Relaxed structures from a DFT study of a vacancy of Se beside a vacancy of Se in the same plane in free-standing monolayer GaSe

They can include metastable forms and reference structures, such as a clean host or a free molecule. Learned potentials proposed many of the starting structures, and made any amorphous part.

A slab (Ga72Se70, charge +2), relaxed in r2SCAN+rVV10:
142
Lattice="22.5035 0 0 -11.2517 19.4886 0 0 0 21" pbc="T T F"
Se 0.005 2.118 7.946
Se 3.786 2.146 8.2
Se 18.784 2.137 8.225
Se -1.884 5.377 8.227
Se 1.891 5.409 8.193
Se 16.854 5.401 8.227
Se -3.761 8.694 8.222
Se 0.001 8.713 8.189
Se 11.249 15.126 8.233
Se -9.366 18.378 8.206
Se -5.603 18.391 8.225
Se 5.613 18.388 8.239
Se 9.338 18.357 8.18
Se 7.515 2.164 8.274
Se 11.267 2.168 8.295
Se 15.022 2.159 8.274
Se 5.634 5.412 8.269
Se 9.379 5.407 8.296
Se 13.126 5.406 8.291
Se 7.5 8.65 8.287
Se 11.247 8.648 8.289
Se 3.752 8.653 8.274
Se 14.993 8.656 8.278
Se -5.633 11.918 8.266
Se -1.878 11.933 8.253
Se 1.879 11.918 8.267
Se 5.621 11.893 8.278
Se 9.37 11.889 8.274
Se 13.124 11.895 8.27
Se -7.499 15.149 8.25
Se 7.488 15.131 8.257
Se -3.747 15.161 8.262
Se 0.004 15.166 8.27
Se 3.748 15.151 8.274
Se -1.865 18.41 8.272
Se 1.878 18.407 8.274
Ga 22.472 0 9.229
Ga 1.807 3.16 9.173
Ga -0.008 6.525 9.22
Ga -1.778 3.161 9.319
Ga 18.738 6.505 9.271
Ga 5.636 3.24 9.409
Ga 16.918 3.225 9.387
Ga 3.76 6.485 9.402
Ga 14.991 6.494 9.429
Ga 5.635 9.74 9.445
Ga 13.111 9.743 9.444
Ga -1.879 9.773 9.376
Ga 1.884 9.762 9.405
Ga 16.854 9.764 9.415
Ga -3.759 13.007 9.425
Ga 0.003 13.009 9.426
Ga 3.759 12.995 9.438
Ga 7.5 12.976 9.436
Ga 11.245 12.975 9.425
Ga 14.986 12.996 9.428
Ga -5.627 16.238 9.414
Ga -1.873 16.246 9.433
Ga 1.88 16.244 9.439
Ga 5.627 16.232 9.424
Ga 9.375 16.206 9.388
Ga 13.115 16.216 9.387
Ga 7.491 19.446 9.387
Ga -7.482 19.459 9.358
Ga -3.747 19.478 9.424
Ga 0.008 19.484 9.446
Ga 3.759 19.472 9.431
Ga 9.388 3.241 9.454
Ga 13.149 3.238 9.451
Ga 7.51 6.493 9.451
Ga 11.25 6.492 9.458
Ga 9.375 9.736 9.45
Ga -1.242 2.417 11.621
Ga 1.803 3.196 11.633
Ga 0.313 6.717 11.623
Ga 22.438 0.073 11.711
Ga 18.4 6.721 11.676
Ga 5.598 3.245 11.84
Ga 17.04 3.227 11.811
Ga 3.764 6.482 11.844
Ga -1.882 9.773 11.808
Ga 1.903 9.774 11.846
Ga 9.39 16.215 11.821
Ga -5.641 16.253 11.848
Ga 13.087 16.252 11.819
Ga -7.511 19.482 11.782
Ga 7.527 19.458 11.827
Ga 11.262 -0.001 11.878
Ga 15.033 -0.001 11.863
Ga 9.381 3.24 11.887
Ga 13.186 3.235 11.884
Ga 7.501 6.492 11.886
Ga 11.25 6.491 11.892
Ga 14.978 6.501 11.87
Ga 5.634 9.736 11.879
Ga 9.373 9.737 11.884
Ga 13.107 9.747 11.878
Ga 16.823 9.794 11.855
Ga -3.76 13.012 11.857
Ga -0.001 13.01 11.858
Ga 3.762 13 11.871
Ga 7.503 12.983 11.869
Ga 11.246 12.981 11.86
Ga 14.973 13.018 11.863
Ga 5.64 16.246 11.859
Ga -1.878 16.25 11.866
Ga 1.884 16.251 11.872
Ga -3.764 19.484 11.858
Se 3.598 2.177 12.921
Se 19.066 2.207 12.869
Se 1.722 5.292 12.934
Se -9.467 18.509 12.894
Se 7.458 2.163 13.024
Se 11.283 2.167 13.039
Se 15.136 2.181 13.002
Se 5.582 5.391 13.033
Se 16.951 5.397 13.021
Se -0.028 8.628 13.006
Se 3.718 8.625 13.026
Se -3.739 8.666 13.012
Se 15.005 8.659 13.036
Se -5.638 11.932 13.028
Se -1.88 11.899 13.009
Se 1.867 11.904 13.028
Se 5.62 11.898 13.039
Se 9.376 11.906 13.037
Se 13.122 11.912 13.035
Se -7.534 15.201 13.008
Se -3.766 15.17 13.021
Se -0.001 15.163 13.03
Se 3.762 15.164 13.03
Se 7.516 15.164 13.014
Se 11.25 15.16 13.008
Se -5.671 18.427 13.006
Se -1.886 18.415 13.03
Se 1.899 18.419 13.035
Se 5.665 18.423 13.027
Se 9.424 18.41 12.962
Se 9.368 5.404 13.054
Se 13.15 5.404 13.051
Se 7.491 8.649 13.052
Se 11.25 8.655 13.052

A slab (Ga72Se70, charge +2, net moment 2 μB), relaxed in r2SCAN+rVV10:
142
Lattice="22.5035 0 0 -11.2517 19.4886 0 0 0 21" pbc="T T F"
Se 0.063 2.104 7.971
Se 3.797 2.16 8.148
Se 1.904 5.436 8.134
Se -9.308 18.328 8.093
Se 9.325 18.331 8.149
Se 18.782 2.138 8.24
Se 7.522 2.171 8.233
Se 5.643 5.418 8.219
Se 16.869 5.402 8.216
Se 7.506 8.647 8.235
Se 11.257 8.639 8.247
Se -3.748 8.677 8.204
Se 0.001 8.712 8.163
Se 3.756 8.668 8.219
Se -5.621 11.901 8.229
Se -1.876 11.932 8.218
Se 1.876 11.924 8.225
Se 5.618 11.893 8.22
Se 9.373 11.877 8.217
Se 13.136 11.878 8.219
Se -7.481 15.123 8.191
Se 7.474 15.115 8.186
Se 11.254 15.104 8.167
Se -3.742 15.161 8.218
Se 0.003 15.172 8.23
Se 3.744 15.156 8.23
Se -5.59 18.393 8.17
Se -1.861 18.416 8.233
Se 1.879 18.414 8.239
Se 5.606 18.385 8.195
Se 11.274 2.171 8.267
Se 15.029 2.163 8.259
Se -1.862 5.364 8.268
Se 9.39 5.406 8.256
Se 13.138 5.402 8.266
Se 15.005 8.646 8.251
Ga 11.283 19.407 9.111
Ga 1.877 3.216 9.196
Ga 0.031 6.534 9.222
Ga -1.753 3.112 9.274
Ga 18.746 6.502 9.28
Ga 9.369 16.157 9.322
Ga 13.13 16.189 9.317
Ga -7.473 19.465 9.29
Ga 11.259 -0.001 9.415
Ga 5.641 3.248 9.368
Ga 9.389 3.244 9.422
Ga 13.147 3.239 9.432
Ga 16.908 3.237 9.382
Ga 3.775 6.503 9.355
Ga 7.516 6.493 9.404
Ga 11.255 6.488 9.425
Ga 14.997 6.492 9.411
Ga 5.641 9.742 9.39
Ga 9.379 9.727 9.4
Ga 13.118 9.734 9.405
Ga -1.872 9.776 9.351
Ga 1.89 9.767 9.363
Ga 16.866 9.754 9.389
Ga -3.756 13.01 9.386
Ga 0.003 13.015 9.387
Ga 3.761 12.996 9.39
Ga 7.499 12.964 9.376
Ga 11.251 12.955 9.367
Ga 14.996 12.979 9.382
Ga -5.625 16.24 9.362
Ga 1.878 16.249 9.4
Ga 5.629 16.224 9.378
Ga -1.874 16.252 9.393
Ga 7.479 19.425 9.359
Ga -3.744 19.486 9.382
Ga 3.757 19.469 9.403
Ga -1.058 2.441 11.57
Ga 0.356 6.765 11.62
Ga 11.107 19.481 11.588
Ga 3.694 0.024 11.716
Ga 1.598 3.288 11.651
Ga 18.402 6.733 11.679
Ga 7.468 0.009 11.815
Ga 11.251 0.004 11.847
Ga 17.05 3.241 11.813
Ga 5.545 3.252 11.799
Ga 3.78 6.512 11.797
Ga 7.504 6.49 11.838
Ga 5.64 9.745 11.824
Ga 9.376 9.729 11.834
Ga 13.111 9.742 11.839
Ga -1.88 9.795 11.782
Ga 1.914 9.794 11.806
Ga 16.829 9.796 11.829
Ga -3.765 13.029 11.818
Ga -0.003 13.025 11.819
Ga 3.766 13.007 11.822
Ga 7.498 12.967 11.81
Ga 11.249 12.962 11.801
Ga 14.973 13.015 11.816
Ga 9.366 16.147 11.752
Ga 5.643 16.245 11.814
Ga 13.083 16.241 11.751
Ga -5.656 16.27 11.795
Ga -1.887 16.263 11.826
Ga 1.879 16.259 11.833
Ga 3.777 19.486 11.836
Ga 7.518 19.479 11.798
Ga 9.364 3.242 11.856
Ga 13.182 3.236 11.864
Ga 11.251 6.487 11.859
Ga 14.98 6.501 11.852
Se 3.513 2.207 12.826
Se 19.146 2.229 12.756
Se -9.505 18.499 12.795
Se 1.802 5.399 12.93
Se 11.249 15.141 12.938
Se 9.391 18.34 12.861
Se -5.708 18.449 12.941
Se 7.428 2.172 12.978
Se 11.272 2.169 13.01
Se 15.141 2.178 12.979
Se 5.589 5.403 12.983
Se 9.368 5.407 13.018
Se 13.15 5.405 13.029
Se 16.951 5.406 13.02
Se -3.732 8.685 12.999
Se -0.024 8.677 12.986
Se 3.738 8.658 12.978
Se 7.493 8.651 13
Se 11.251 8.654 13.012
Se 15.008 8.663 13.008
Se -5.638 11.94 12.991
Se -1.884 11.924 12.974
Se 1.87 11.925 12.984
Se 5.622 11.901 12.989
Se 9.376 11.9 12.98
Se 13.124 11.908 12.989
Se 7.502 15.133 12.969
Se -7.542 15.201 12.951
Se -3.781 15.19 12.976
Se -0.007 15.177 12.99
Se 3.762 15.171 12.983
Se -1.904 18.426 12.99
Se 1.891 18.423 13.003
Se 5.662 18.42 12.989

A slab (Ga72Se70, net moment 2 μB), relaxed in r2SCAN+rVV10:
142
Lattice="22.5035 0 0 -11.2517 19.4886 0 0 0 21" pbc="T T F"
Se 0.052 2.071 7.932
Se -1.862 5.311 8.141
Se -9.316 18.329 8.101
Se 9.325 18.319 8.124
Se 18.803 2.117 8.197
Se 3.763 2.167 8.194
Se 1.848 5.416 8.229
Se -0.019 8.699 8.24
Se -1.875 11.955 8.248
Se -7.484 15.124 8.242
Se 7.475 15.099 8.241
Se 11.254 15.097 8.216
Se -5.602 18.41 8.228
Se 7.506 2.185 8.3
Se 11.277 2.184 8.328
Se 15.047 2.168 8.3
Se 5.604 5.417 8.302
Se 9.381 5.41 8.341
Se 13.159 5.406 8.335
Se 16.91 5.391 8.289
Se 3.734 8.645 8.284
Se 7.493 8.633 8.314
Se 11.26 8.628 8.32
Se 15.02 8.634 8.297
Se -3.726 8.675 8.263
Se -5.612 11.902 8.272
Se 1.866 11.919 8.274
Se 5.607 11.874 8.284
Se 9.371 11.86 8.281
Se 13.14 11.867 8.277
Se -3.744 15.179 8.265
Se 0.005 15.188 8.28
Se 3.742 15.15 8.279
Se -1.863 18.433 8.286
Se 1.884 18.424 8.289
Se 5.619 18.383 8.251
Ga 11.263 19.416 9.163
Ga -1.729 3.107 9.322
Ga 1.797 3.169 9.276
Ga -3.657 6.457 9.318
Ga -0.074 6.482 9.292
Ga -7.515 19.477 9.333
Ga 7.495 0.008 9.435
Ga 5.591 3.235 9.431
Ga 16.979 3.198 9.419
Ga 3.7 6.475 9.439
Ga -5.612 9.74 9.432
Ga 1.865 9.75 9.422
Ga -1.871 9.803 9.416
Ga -3.75 13.019 9.426
Ga -0.002 13.022 9.43
Ga 3.746 12.988 9.44
Ga 7.492 12.954 9.43
Ga 11.255 12.955 9.416
Ga 15.008 12.978 9.427
Ga 5.632 16.226 9.419
Ga 9.371 16.193 9.351
Ga 13.125 16.222 9.352
Ga -5.633 16.255 9.405
Ga -1.875 16.266 9.438
Ga 1.884 16.259 9.444
Ga 3.777 19.482 9.444
Ga 7.528 19.452 9.375
Ga 11.265 0.008 9.464
Ga 9.382 3.24 9.486
Ga 13.177 3.235 9.485
Ga 7.481 6.475 9.483
Ga 11.272 6.473 9.496
Ga 15.052 6.477 9.473
Ga 5.608 9.718 9.456
Ga 9.375 9.711 9.466
Ga 13.143 9.716 9.46
Ga 22.356 0.046 11.611
Ga -1.081 2.467 11.627
Ga 1.455 3.232 11.718
Ga -0.349 6.561 11.745
Ga 3.656 0.047 11.762
Ga 18.818 0.002 11.816
Ga 17.161 3.235 11.84
Ga -3.407 6.557 11.772
Ga -1.876 9.851 11.847
Ga 11.256 12.96 11.847
Ga 9.374 16.188 11.782
Ga -5.666 16.291 11.836
Ga 13.076 16.284 11.784
Ga 7.456 0.025 11.866
Ga 11.263 0.02 11.896
Ga 15.059 0.024 11.875
Ga 5.478 3.247 11.86
Ga 9.359 3.242 11.917
Ga 13.229 3.243 11.916
Ga 3.589 6.468 11.87
Ga 7.446 6.469 11.916
Ga 11.292 6.47 11.929
Ga 15.148 6.475 11.904
Ga 1.849 9.75 11.852
Ga 5.593 9.711 11.888
Ga 9.373 9.711 11.898
Ga 13.152 9.716 11.893
Ga -5.611 9.756 11.861
Ga -7.512 13.011 11.859
Ga -3.764 13.046 11.858
Ga -0.002 13.041 11.863
Ga 3.745 12.996 11.872
Ga 7.491 12.957 11.861
Ga 5.647 16.247 11.852
Ga -1.887 16.283 11.87
Ga 1.891 16.278 11.876
Se 3.464 2.216 12.886
Se 19.163 2.193 12.883
Se 1.545 5.401 12.88
Se 17.186 5.43 12.938
Se 9.409 18.343 12.926
Se -9.519 18.509 12.86
Se 7.408 2.186 13.024
Se 15.193 2.2 13.011
Se 5.497 5.401 13.031
Se 3.684 8.636 13.031
Se 15.058 8.649 13.047
Se -3.694 8.678 12.982
Se -0.061 8.672 12.978
Se -5.623 11.933 13.016
Se 1.853 11.918 13.02
Se 5.607 11.888 13.032
Se 9.377 11.892 13.026
Se 13.137 11.898 13.025
Se -1.885 11.986 13.032
Se 7.511 15.132 12.994
Se 11.251 15.143 12.964
Se -7.549 15.208 12.977
Se -3.787 15.214 13.01
Se 0 15.203 13.025
Se 3.763 15.171 13.021
Se -1.901 18.445 13.032
Se 1.91 18.443 13.04
Se 5.686 18.422 13.006
Se -5.723 18.466 12.977
Se 11.29 2.184 13.053
Se 9.365 5.409 13.068
Se 13.232 5.411 13.064
Se 7.475 8.643 13.058
Se 11.269 8.647 13.063

A slab (Ga72Se70), relaxed in r2SCAN+rVV10:
142
Lattice="22.5035 0 0 -11.2517 19.4886 0 0 0 21" pbc="T T F"
Se 0.015 2.108 7.91
Se -1.884 5.402 8.102
Se 18.781 2.129 8.207
Se 3.772 2.161 8.208
Se 1.816 5.431 8.238
Se -3.735 8.686 8.234
Se -0.025 8.692 8.219
Se 9.343 18.342 8.188
Se -9.365 18.375 8.216
Se -5.604 18.408 8.241
Se 7.51 2.183 8.306
Se 11.271 2.187 8.331
Se 15.033 2.173 8.292
Se 5.596 5.425 8.329
Se 13.153 5.418 8.347
Se 16.911 5.422 8.251
Se 3.725 8.635 8.314
Se 7.487 8.641 8.347
Se 11.252 8.64 8.345
Se 15.012 8.645 8.305
Se -5.623 11.92 8.283
Se 1.868 11.915 8.292
Se 5.61 11.873 8.325
Se 9.368 11.87 8.323
Se 13.132 11.88 8.308
Se -1.876 11.958 8.256
Se -7.496 15.148 8.27
Se 3.747 15.148 8.301
Se 7.486 15.113 8.29
Se 11.251 15.109 8.259
Se -3.746 15.184 8.279
Se 0.008 15.187 8.291
Se -1.862 18.432 8.298
Se 1.883 18.424 8.3
Se 5.612 18.382 8.255
Se 9.375 5.418 8.358
Ga 22.471 0.029 9.22
Ga 1.782 3.185 9.187
Ga -1.774 3.253 9.213
Ga 7.5 0.008 9.445
Ga 15.023 0.007 9.446
Ga 5.609 3.244 9.438
Ga 16.946 3.256 9.396
Ga -3.697 6.503 9.418
Ga -0.095 6.52 9.413
Ga -5.597 9.739 9.427
Ga 1.828 9.735 9.431
Ga -1.878 9.783 9.408
Ga -7.496 12.987 9.448
Ga -3.747 13.014 9.434
Ga -0.006 13.015 9.44
Ga 5.624 16.232 9.445
Ga 9.378 16.202 9.405
Ga 13.118 16.22 9.4
Ga -5.627 16.254 9.425
Ga -1.871 16.262 9.449
Ga -7.491 19.482 9.364
Ga 7.5 19.462 9.38
Ga 11.265 0.014 9.472
Ga 9.385 3.246 9.494
Ga 13.17 3.246 9.485
Ga 3.668 6.462 9.458
Ga 7.479 6.481 9.507
Ga 11.272 6.481 9.512
Ga 15.071 6.48 9.472
Ga 5.592 9.71 9.49
Ga 9.372 9.714 9.501
Ga 13.148 9.718 9.481
Ga 3.736 12.982 9.466
Ga 7.488 12.957 9.473
Ga 11.254 12.958 9.457
Ga 1.882 16.257 9.458
Ga -1.249 2.517 11.525
Ga 1.655 3.204 11.643
Ga -0.062 0.139 11.698
Ga 3.724 0.03 11.787
Ga 17.109 3.282 11.817
Ga -0.602 6.449 11.825
Ga -3.244 6.473 11.84
Ga -1.88 9.812 11.848
Ga 9.398 16.218 11.836
Ga 13.089 16.26 11.829
Ga 7.547 19.47 11.815
Ga 7.48 0.02 11.878
Ga 11.272 0.024 11.903
Ga 15.056 0.034 11.878
Ga 9.376 3.249 11.927
Ga 5.541 3.256 11.867
Ga 13.225 3.254 11.916
Ga 3.528 6.421 11.893
Ga 7.444 6.473 11.94
Ga 11.301 6.476 11.945
Ga 15.196 6.471 11.906
Ga -5.579 9.73 11.857
Ga 1.795 9.703 11.86
Ga 5.569 9.688 11.923
Ga 9.37 9.711 11.933
Ga 13.163 9.71 11.913
Ga -7.501 13.004 11.881
Ga -3.754 13.028 11.866
Ga -0.005 13.024 11.873
Ga 3.73 12.98 11.897
Ga 7.489 12.962 11.904
Ga 11.258 12.961 11.89
Ga 5.64 16.248 11.878
Ga -5.646 16.276 11.858
Ga -1.877 16.272 11.882
Ga 1.891 16.272 11.89
Se 19.119 2.201 12.84
Se 3.531 2.202 12.909
Se 1.445 5.282 12.883
Se 9.443 18.422 12.947
Se -9.479 18.521 12.883
Se 7.435 2.18 13.043
Se 15.184 2.206 13.011
Se 5.483 5.394 13.043
Se 17.211 5.425 12.963
Se -0.081 8.616 12.985
Se 3.645 8.595 13.046
Se 15.071 8.645 13.05
Se -3.695 8.656 12.983
Se -5.615 11.92 13.019
Se 1.843 11.888 13.027
Se 13.144 11.898 13.05
Se -1.882 11.962 13.032
Se -7.532 15.207 13.012
Se -3.772 15.201 13.025
Se 0.006 15.193 13.039
Se 3.762 15.166 13.042
Se 7.52 15.16 13.027
Se 11.257 15.153 13.02
Se -1.885 18.44 13.042
Se 1.918 18.444 13.046
Se 5.684 18.432 13.027
Se -5.685 18.452 13.011
Se 11.298 2.187 13.063
Se 9.367 5.409 13.083
Se 13.249 5.417 13.06
Se 7.466 8.639 13.09
Se 11.272 8.649 13.087
Se 5.598 11.879 13.06
Se 9.376 11.895 13.065

A slab (Ga72Se70, charge +1, net moment 1 μB), relaxed in r2SCAN+rVV10:
142
Lattice="22.5035 0 0 -11.2517 19.4886 0 0 0 21" pbc="T T F"
Se 0.05 2.1 7.948
Se -9.323 18.345 8.103
Se 9.328 18.347 8.134
Se 18.809 2.144 8.224
Se 3.769 2.163 8.196
Se 1.896 5.408 8.179
Se 16.876 5.387 8.247
Se -3.746 8.674 8.222
Se 0.004 8.704 8.191
Se -5.621 11.903 8.247
Se -1.873 11.934 8.24
Se 9.371 11.877 8.248
Se 13.132 11.881 8.242
Se -7.487 15.132 8.22
Se 7.48 15.121 8.223
Se 11.251 15.117 8.196
Se -3.741 15.166 8.244
Se -5.599 18.401 8.211
Se 5.623 18.396 8.242
Se 7.512 2.171 8.279
Se 11.274 2.17 8.307
Se 15.043 2.164 8.296
Se -1.858 5.332 8.266
Se 5.633 5.408 8.264
Se 9.384 5.401 8.298
Se 13.138 5.398 8.297
Se 7.501 8.641 8.275
Se 11.254 8.635 8.278
Se 15.005 8.642 8.273
Se 3.753 8.655 8.261
Se 1.879 11.922 8.254
Se 5.618 11.89 8.255
Se 0.006 15.174 8.262
Se 3.748 15.158 8.263
Se -1.861 18.418 8.269
Se 1.884 18.415 8.275
Ga 0.011 6.506 9.233
Ga 11.267 19.437 9.167
Ga 1.815 3.178 9.276
Ga -3.725 6.479 9.279
Ga 9.373 16.208 9.343
Ga 13.123 16.226 9.339
Ga -7.504 19.467 9.328
Ga -1.723 3.075 9.384
Ga 5.609 3.232 9.411
Ga 16.959 3.209 9.414
Ga 3.749 6.48 9.396
Ga 7.503 6.484 9.444
Ga 15.011 6.481 9.432
Ga 5.633 9.738 9.426
Ga 9.377 9.728 9.43
Ga 13.12 9.734 9.426
Ga -1.87 9.771 9.366
Ga 1.885 9.76 9.392
Ga 16.871 9.751 9.402
Ga -3.755 13.011 9.404
Ga 0.006 13.014 9.412
Ga 3.762 12.998 9.42
Ga 7.499 12.973 9.406
Ga 11.249 12.972 9.389
Ga 14.995 12.987 9.399
Ga -5.629 16.246 9.387
Ga 5.636 16.236 9.408
Ga -1.874 16.252 9.422
Ga 1.883 16.251 9.431
Ga -3.752 19.483 9.419
Ga 0.011 19.485 9.45
Ga 3.771 19.472 9.437
Ga 7.52 19.461 9.384
Ga 9.384 3.237 9.46
Ga 13.162 3.232 9.463
Ga 11.257 6.482 9.456
Ga 22.37 0.035 11.623
Ga 0.336 6.725 11.635
Ga -1.053 2.463 11.677
Ga 1.505 3.212 11.73
Ga 18.424 6.714 11.678
Ga 3.677 0.021 11.756
Ga 18.807 0.014 11.826
Ga 5.513 3.234 11.841
Ga 17.11 3.209 11.84
Ga 3.749 6.486 11.836
Ga -1.876 9.787 11.796
Ga 1.907 9.784 11.833
Ga 16.834 9.792 11.841
Ga -3.764 13.026 11.835
Ga 0 13.021 11.843
Ga 7.501 12.977 11.838
Ga 11.249 12.979 11.821
Ga 14.973 13.021 11.832
Ga 9.374 16.201 11.775
Ga -5.656 16.272 11.82
Ga 5.65 16.253 11.842
Ga 13.078 16.28 11.772
Ga 7.465 0.005 11.851
Ga 11.258 0 11.881
Ga 15.044 -0.001 11.868
Ga 9.361 3.235 11.893
Ga 13.2 3.228 11.894
Ga 7.491 6.48 11.877
Ga 11.255 6.481 11.888
Ga 14.995 6.491 11.871
Ga 5.633 9.74 11.858
Ga 9.374 9.73 11.863
Ga 13.115 9.742 11.858
Ga 3.767 13.007 11.852
Ga -1.885 16.261 11.854
Ga 1.885 16.259 11.864
Se 3.504 2.195 12.882
Se 19.133 2.215 12.897
Se 9.407 18.359 12.928
Se -9.506 18.501 12.861
Se 7.423 2.169 13.011
Se 11.279 2.168 13.039
Se 15.156 2.18 13.004
Se 1.778 5.378 12.963
Se 5.578 5.395 13.02
Se 9.368 5.405 13.048
Se 16.967 5.4 13.025
Se 3.731 8.649 13.005
Se 7.492 8.65 13.03
Se -3.731 8.676 13.003
Se -0.028 8.662 12.995
Se 11.255 8.654 13.034
Se 15.012 8.661 13.021
Se -5.638 11.937 13.003
Se -1.884 11.918 12.991
Se 1.87 11.92 13.009
Se 5.624 11.901 13.017
Se 9.38 11.903 13.002
Se 13.124 11.911 13.003
Se 7.515 15.144 12.986
Se -7.547 15.203 12.964
Se -3.779 15.183 12.997
Se -0.005 15.172 13.015
Se 3.767 15.17 13.011
Se 11.249 15.153 12.954
Se -5.706 18.442 12.971
Se -1.899 18.421 13.021
Se 1.899 18.421 13.034
Se 5.68 18.423 13.008
Se 13.158 5.404 13.052

A slab (Ga72Se70, charge +1, net moment 1 μB), relaxed in r2SCAN+rVV10:
142
Lattice="22.5035 0 0 -11.2517 19.4886 0 0 0 21" pbc="T T F"
Se 0.021 2.105 7.9
Se -1.883 5.372 8.087
Se 18.78 2.119 8.196
Se 3.78 2.154 8.208
Se 1.848 5.415 8.246
Se -0.016 8.712 8.246
Se 9.343 18.337 8.188
Se -9.358 18.369 8.228
Se 7.511 2.178 8.315
Se 11.27 2.182 8.339
Se 15.025 2.165 8.289
Se 5.608 5.421 8.324
Se 13.143 5.415 8.342
Se 16.886 5.409 8.272
Se 3.737 8.643 8.318
Se 7.493 8.643 8.348
Se 11.251 8.642 8.347
Se -3.741 8.7 8.27
Se 15.005 8.653 8.311
Se -5.622 11.92 8.3
Se 1.872 11.92 8.305
Se 5.614 11.88 8.331
Se 9.369 11.873 8.326
Se 13.132 11.884 8.316
Se -1.875 11.96 8.271
Se -7.492 15.145 8.281
Se 3.747 15.148 8.312
Se 7.488 15.115 8.293
Se 11.253 15.108 8.263
Se -3.744 15.178 8.3
Se 0.008 15.183 8.31
Se -5.599 18.402 8.252
Se -1.861 18.426 8.311
Se 1.881 18.418 8.308
Se 5.611 18.379 8.258
Se 9.376 5.415 8.36
Ga 22.473 0.02 9.203
Ga -1.774 3.2 9.223
Ga 1.793 3.155 9.196
Ga -3.691 6.483 9.303
Ga -0.085 6.503 9.283
Ga 5.615 3.242 9.445
Ga 16.939 3.218 9.395
Ga -1.876 9.809 9.43
Ga 1.865 9.754 9.449
Ga 9.381 16.196 9.411
Ga 13.119 16.209 9.411
Ga -5.627 16.252 9.444
Ga 7.499 19.449 9.383
Ga -7.481 19.477 9.375
Ga 7.504 0.003 9.459
Ga 11.266 0.009 9.484
Ga 15.02 -0.002 9.452
Ga 9.386 3.245 9.503
Ga 13.164 3.243 9.489
Ga 3.709 6.475 9.461
Ga 7.488 6.484 9.51
Ga 11.265 6.484 9.516
Ga 15.031 6.493 9.476
Ga 5.611 9.721 9.497
Ga 9.373 9.72 9.506
Ga 13.132 9.727 9.49
Ga -5.63 9.756 9.451
Ga -7.502 12.99 9.465
Ga -3.749 13.017 9.458
Ga 0 13.019 9.462
Ga 3.746 12.989 9.481
Ga 7.494 12.962 9.48
Ga 11.251 12.961 9.466
Ga 5.628 16.23 9.453
Ga -1.87 16.261 9.47
Ga 1.885 16.256 9.474
Ga -1.225 2.5 11.542
Ga 1.655 3.172 11.649
Ga 22.445 0.086 11.688
Ga -0.379 6.531 11.728
Ga 3.731 0.024 11.798
Ga 17.099 3.255 11.813
Ga -3.457 6.557 11.758
Ga 9.399 16.211 11.842
Ga 13.092 16.245 11.84
Ga 7.548 19.469 11.819
Ga 7.483 0.015 11.892
Ga 11.272 0.02 11.915
Ga 15.055 0.029 11.885
Ga 9.376 3.247 11.935
Ga 5.547 3.253 11.874
Ga 13.218 3.25 11.922
Ga 3.599 6.442 11.894
Ga 7.458 6.477 11.944
Ga 11.287 6.479 11.95
Ga 15.122 6.488 11.908
Ga 1.843 9.733 11.879
Ga 5.593 9.704 11.931
Ga 9.371 9.717 11.939
Ga 13.143 9.722 11.923
Ga -5.623 9.757 11.881
Ga -1.877 9.832 11.862
Ga -7.508 13.008 11.899
Ga -3.755 13.031 11.891
Ga 0.001 13.027 11.896
Ga 3.743 12.99 11.913
Ga 7.496 12.969 11.913
Ga 11.254 12.964 11.899
Ga -5.645 16.275 11.877
Ga -1.874 16.272 11.902
Ga 1.895 16.272 11.906
Ga 5.644 16.251 11.887
Se 19.127 2.21 12.84
Se 3.53 2.199 12.921
Se 1.491 5.293 12.857
Se 17.163 5.429 12.935
Se -9.474 18.512 12.888
Se 15.184 2.206 13.018
Se -0.069 8.619 12.983
Se -3.702 8.66 12.988
Se -7.53 15.204 13.033
Se -3.771 15.199 13.048
Se 7.522 15.164 13.039
Se 11.256 15.153 13.033
Se -5.683 18.45 13.03
Se 5.688 18.437 13.034
Se 9.443 18.422 12.956
Se 7.435 2.178 13.053
Se 11.298 2.185 13.074
Se 5.504 5.391 13.059
Se 9.367 5.408 13.094
Se 13.226 5.413 13.078
Se 3.668 8.602 13.061
Se 7.474 8.641 13.1
Se 15.05 8.649 13.069
Se 11.266 8.65 13.097
Se -5.619 11.925 13.051
Se 1.852 11.897 13.056
Se 5.607 11.886 13.075
Se 9.377 11.898 13.077
Se 13.138 11.902 13.066
Se -1.879 11.959 13.061
Se 0.009 15.192 13.06
Se 3.768 15.17 13.059
Se -1.883 18.439 13.062
Se 1.921 18.444 13.061
